Relaxed structures: Pm-3m NiAl(111) on P21/m MoTe2(001)

3 cells of NiAl(111) on 2 of MoTe2(001), with [11-2] along [010]; the film is strained by +4.5% and −0.1% in the plane and −0.5% along its normal. The learned potential PET-MAD placed the film on the substrate, for up to three pairs of terminations. DFT then relaxed up to 6 Å on each side of the interface, with the rest of the substrate held and the rest of the film rigid, and the same atoms of each slab alone.

The interface (21 Al, 8 Mo, 21 Ni and 16 Te atoms), relaxed in r2SCAN+rVV10:
66
Lattice="-6.9945 0 0 -3.4973 -6.3308 0 0 0 38.4" pbc="T T F"
Te -6.115 -1.29 7.599
Te -2.618 -1.29 7.599
Te -7.867 -4.434 8.169
Te -4.369 -4.434 8.169
Mo -7.865 -1.955 9.55
Mo -4.368 -1.955 9.55
Mo -9.618 -5.998 9.75
Mo -6.121 -5.998 9.75
Te -6.119 -3.527 11.099
Te -2.622 -3.527 11.099
Te -4.372 -0.332 11.699
Te -0.874 -0.332 11.699
Te -7.819 -4.093 14.675
Te -4.41 -4.084 14.68
Te -2.612 -0.97 15.161
Te -6.122 -0.855 15.335
Mo -2.615 -3.446 16.557
Mo -6.112 -3.398 16.665
Mo -7.652 -5.75 16.802
Mo -4.594 -5.735 16.812
Te -4.295 -1.856 18.138
Te -7.916 -1.893 18.157
Te -9.624 -5.14 18.529
Te -6.176 -4.966 19.003
Ni -7.368 -3.017 20.438
Ni -3.907 -0.795 20.44
Ni -4.049 -5.108 20.548
Al -5.009 -2.87 21.132
Al -1.56 -0.988 21.142
Al -8.626 -5.065 21.221
Ni -6.225 -5.097 21.904
Ni -6.237 -0.857 21.943
Ni -2.73 -2.998 22.014
Al -7.351 -2.99 22.795
Al -3.863 -0.869 22.794
Al -3.875 -5.103 22.854
Ni -8.501 -5.103 23.64
Ni -5.007 -2.98 23.617
Ni -1.516 -0.899 23.626
Al -6.158 -5.099 24.409
Al -2.661 -2.991 24.44
Al -6.16 -0.881 24.418
Ni -7.297 -3.004 25.235
Ni -3.809 -0.862 25.233
Ni -3.826 -5.106 25.258
Al -8.448 -5.103 26.055
Al -4.95 -2.993 26.055
Al -1.453 -0.883 26.055
Ni -6.09 -5.105 26.898
Ni -2.593 -2.995 26.898
Ni -6.09 -0.884 26.898
Al -3.735 -5.104 27.701
Al -7.232 -2.994 27.701
Al -3.735 -0.883 27.701
Ni -8.363 -5.104 28.476
Ni -4.865 -2.994 28.476
Ni -1.368 -0.884 28.476
Al -6.024 -5.101 29.435
Al -2.526 -2.991 29.435
Al -6.024 -0.881 29.435
Ni -3.677 -5.101 30.102
Ni -7.175 -2.991 30.102
Ni -3.677 -0.881 30.102
Al -8.345 -5.102 30.879
Al -4.848 -2.991 30.879
Al -1.351 -0.881 30.879

The strained slab of Pm-3m NiAl(111) alone (21 Al and 21 Ni atoms), relaxed in r2SCAN+rVV10:
42
Lattice="-6.9945 0 0 -3.4973 -6.3308 0 0 0 24" pbc="T T F"
Ni -3.931 -5.117 6.875
Ni -7.428 -3.007 6.875
Ni -3.931 -0.897 6.875
Al -8.556 -5.117 7.364
Al -5.059 -3.007 7.364
Al -1.562 -0.897 7.364
Ni -6.219 -5.116 8.17
Ni -2.722 -3.005 8.17
Ni -6.219 -0.895 8.17
Al -3.852 -5.119 9.111
Al -7.349 -3.009 9.111
Al -3.852 -0.898 9.111
Ni -8.495 -5.119 9.869
Ni -4.997 -3.009 9.869
Ni -1.5 -0.898 9.869
Al -6.15 -5.117 10.672
Al -2.653 -3.007 10.672
Al -6.15 -0.897 10.672
Ni -3.802 -5.118 11.516
Ni -7.299 -3.007 11.516
Ni -3.802 -0.897 11.516
Al -8.441 -5.118 12.308
Al -4.943 -3.008 12.308
Al -1.446 -0.898 12.308
Ni -6.083 -5.12 13.152
Ni -2.585 -3.01 13.152
Ni -6.083 -0.899 13.152
Al -3.728 -5.119 13.954
Al -7.225 -3.009 13.954
Al -3.728 -0.898 13.954
Ni -8.355 -5.119 14.73
Ni -4.858 -3.009 14.73
Ni -1.361 -0.899 14.73
Al -6.017 -5.116 15.689
Al -2.519 -3.006 15.689
Al -6.017 -0.896 15.689
Ni -3.67 -5.116 16.356
Ni -7.167 -3.006 16.356
Ni -3.67 -0.896 16.356
Al -8.338 -5.117 17.133
Al -4.841 -3.006 17.133
Al -1.343 -0.896 17.133

The interface (21 Al, 8 Mo, 21 Ni and 16 Te atoms), relaxed in r2SCAN+rVV10:
66
Lattice="-6.9945 0 0 -3.4973 -6.3308 0 0 0 38.4" pbc="T T F"
Te -7.869 -2.703 7.601
Te -4.371 -2.703 7.601
Te -9.618 -5.89 8.173
Te -6.12 -5.89 8.173
Mo -6.119 -2.034 9.549
Mo -2.622 -2.034 9.549
Mo -7.871 -4.321 9.752
Mo -4.374 -4.321 9.752
Te -4.378 -0.468 11.1
Te -0.881 -0.468 11.1
Te -6.12 -3.659 11.702
Te -2.623 -3.659 11.702
Te -9.629 -6.269 14.68
Te -6.043 -6.26 14.676
Te -4.332 -3.054 15.164
Te -7.84 -3.168 15.336
Mo -4.337 -0.577 16.557
Mo -0.839 -0.624 16.665
Mo -5.871 -4.607 16.804
Mo -2.812 -4.62 16.814
Te -6.009 -2.169 18.141
Te -2.636 -2.134 18.155
Te -7.841 -5.214 18.529
Te -4.388 -5.386 19.011
Ni -5.59 -3.262 20.433
Ni -2.059 -1.027 20.436
Ni -9.235 -5.27 20.556
Al -3.243 -3.059 21.143
Al -6.691 -1.18 21.129
Al -6.815 -5.317 21.22
Ni -4.41 -5.285 21.911
Ni -7.918 -3.191 21.941
Ni -4.413 -1.05 22.015
Al -5.545 -3.185 22.791
Al -2.037 -1.065 22.795
Al -9.053 -5.284 22.859
Ni -6.682 -5.285 23.639
Ni -3.198 -3.161 23.624
Ni -6.687 -1.081 23.619
Al -4.34 -5.286 24.411
Al -7.84 -3.173 24.417
Al -4.339 -1.063 24.44
Ni -5.487 -3.192 25.231
Ni -1.981 -1.051 25.237
Ni -9 -5.279 25.26
Al -6.628 -5.285 26.055
Al -3.131 -3.175 26.055
Al -6.628 -1.065 26.055
Ni -4.271 -5.287 26.899
Ni -7.768 -3.177 26.899
Ni -4.271 -1.066 26.899
Al -8.91 -5.286 27.701
Al -5.413 -3.176 27.701
Al -1.916 -1.065 27.701
Ni -6.543 -5.286 28.476
Ni -3.046 -3.176 28.476
Ni -6.543 -1.066 28.476
Al -4.204 -5.284 29.435
Al -7.702 -3.173 29.435
Al -4.204 -1.063 29.435
Ni -8.852 -5.283 30.102
Ni -5.355 -3.173 30.102
Ni -1.858 -1.063 30.102
Al -6.526 -5.284 30.879
Al -3.029 -3.174 30.879
Al -6.526 -1.063 30.879

The interface (21 Al, 8 Mo, 21 Ni and 16 Te atoms), relaxed in r2SCAN+rVV10:
66
Lattice="-6.9945 0 0 -3.4973 -6.3308 0 0 0 38.4" pbc="T T F"
Te -6.115 -1.29 7.572
Te -2.618 -1.29 7.572
Te -7.867 -4.434 8.142
Te -4.369 -4.434 8.142
Mo -7.865 -1.955 9.523
Mo -4.368 -1.955 9.523
Mo -9.618 -5.998 9.723
Mo -6.121 -5.998 9.723
Te -6.119 -3.527 11.072
Te -2.622 -3.527 11.072
Te -4.372 -0.332 11.672
Te -0.874 -0.332 11.672
Te -4.361 -2.99 14.542
Te -7.852 -2.885 14.671
Te -6.136 -6.105 15.134
Te -9.585 -6.023 15.206
Mo -2.747 -2.277 16.549
Mo -5.975 -2.22 16.525
Mo -4.467 -4.571 16.723
Mo -7.718 -4.527 16.772
Te -0.877 -0.755 17.99
Te -4.331 -0.636 18.026
Te -2.586 -3.979 18.685
Te -6.129 -3.675 18.77
Al -1.337 -2.195 20.457
Al -4.846 -5.154 20.588
Al -4.832 -0.609 20.641
Ni -9.558 -4.778 21.258
Ni -6.067 -2.732 21.263
Ni -2.569 -0.555 21.59
Al -7.206 -4.787 22.105
Al -3.699 -2.68 22.08
Al -7.085 -0.564 22.183
Ni -8.328 -2.704 22.845
Ni -4.832 -4.735 22.915
Ni -4.766 -0.552 23.059
Al -9.453 -4.768 23.747
Al -5.965 -2.673 23.746
Al -2.411 -0.562 23.876
Ni -7.097 -4.757 24.592
Ni -3.604 -2.693 24.573
Ni -7.032 -0.559 24.601
Al -4.737 -4.78 25.407
Al -8.241 -2.674 25.39
Al -4.726 -0.565 25.45
Ni -9.382 -4.784 26.225
Ni -5.884 -2.674 26.225
Ni -2.387 -0.563 26.225
Al -7.026 -4.785 27.079
Al -3.529 -2.674 27.079
Al -7.026 -0.564 27.079
Ni -4.675 -4.787 27.859
Ni -8.172 -2.677 27.859
Ni -4.675 -0.566 27.859
Al -9.32 -4.785 28.639
Al -5.823 -2.675 28.639
Al -2.325 -0.565 28.639
Ni -6.953 -4.785 29.568
Ni -3.455 -2.674 29.568
Ni -6.953 -0.564 29.568
Al -4.615 -4.783 30.381
Al -8.112 -2.673 30.381
Al -4.615 -0.563 30.381
Ni -9.243 -4.784 30.876
Ni -5.746 -2.674 30.876
Ni -2.249 -0.564 30.876

The strained slab of Pm-3m NiAl(111) alone (21 Al and 21 Ni atoms), relaxed in r2SCAN+rVV10:
42
Lattice="-6.9945 0 0 -3.4973 -6.3308 0 0 0 24" pbc="T T F"
Al -4.826 -4.79 6.868
Al -8.323 -2.679 6.867
Al -4.826 -0.569 6.867
Ni -9.491 -4.786 7.673
Ni -5.994 -2.676 7.673
Ni -2.496 -0.566 7.673
Al -7.143 -4.785 8.309
Al -3.646 -2.674 8.31
Al -7.143 -0.564 8.31
Ni -4.804 -4.784 9.259
Ni -8.301 -2.674 9.259
Ni -4.804 -0.564 9.259
Al -9.434 -4.785 10.053
Al -5.937 -2.675 10.053
Al -2.44 -0.565 10.053
Ni -7.079 -4.788 10.841
Ni -3.581 -2.678 10.841
Ni -7.079 -0.568 10.841
Al -4.729 -4.79 11.689
Al -8.227 -2.679 11.689
Al -4.729 -0.569 11.688
Ni -9.368 -4.789 12.482
Ni -5.871 -2.679 12.482
Ni -2.374 -0.569 12.482
Al -7.013 -4.79 13.337
Al -3.516 -2.68 13.337
Al -7.013 -0.57 13.337
Ni -4.661 -4.792 14.116
Ni -8.158 -2.682 14.116
Ni -4.661 -0.572 14.116
Al -9.306 -4.79 14.897
Al -5.809 -2.68 14.897
Al -2.312 -0.57 14.897
Ni -6.939 -4.79 15.826
Ni -3.442 -2.68 15.826
Ni -6.939 -0.57 15.826
Al -4.601 -4.789 16.639
Al -8.098 -2.679 16.639
Al -4.601 -0.568 16.639
Ni -9.23 -4.79 17.133
Ni -5.733 -2.68 17.133
Ni -2.235 -0.569 17.133
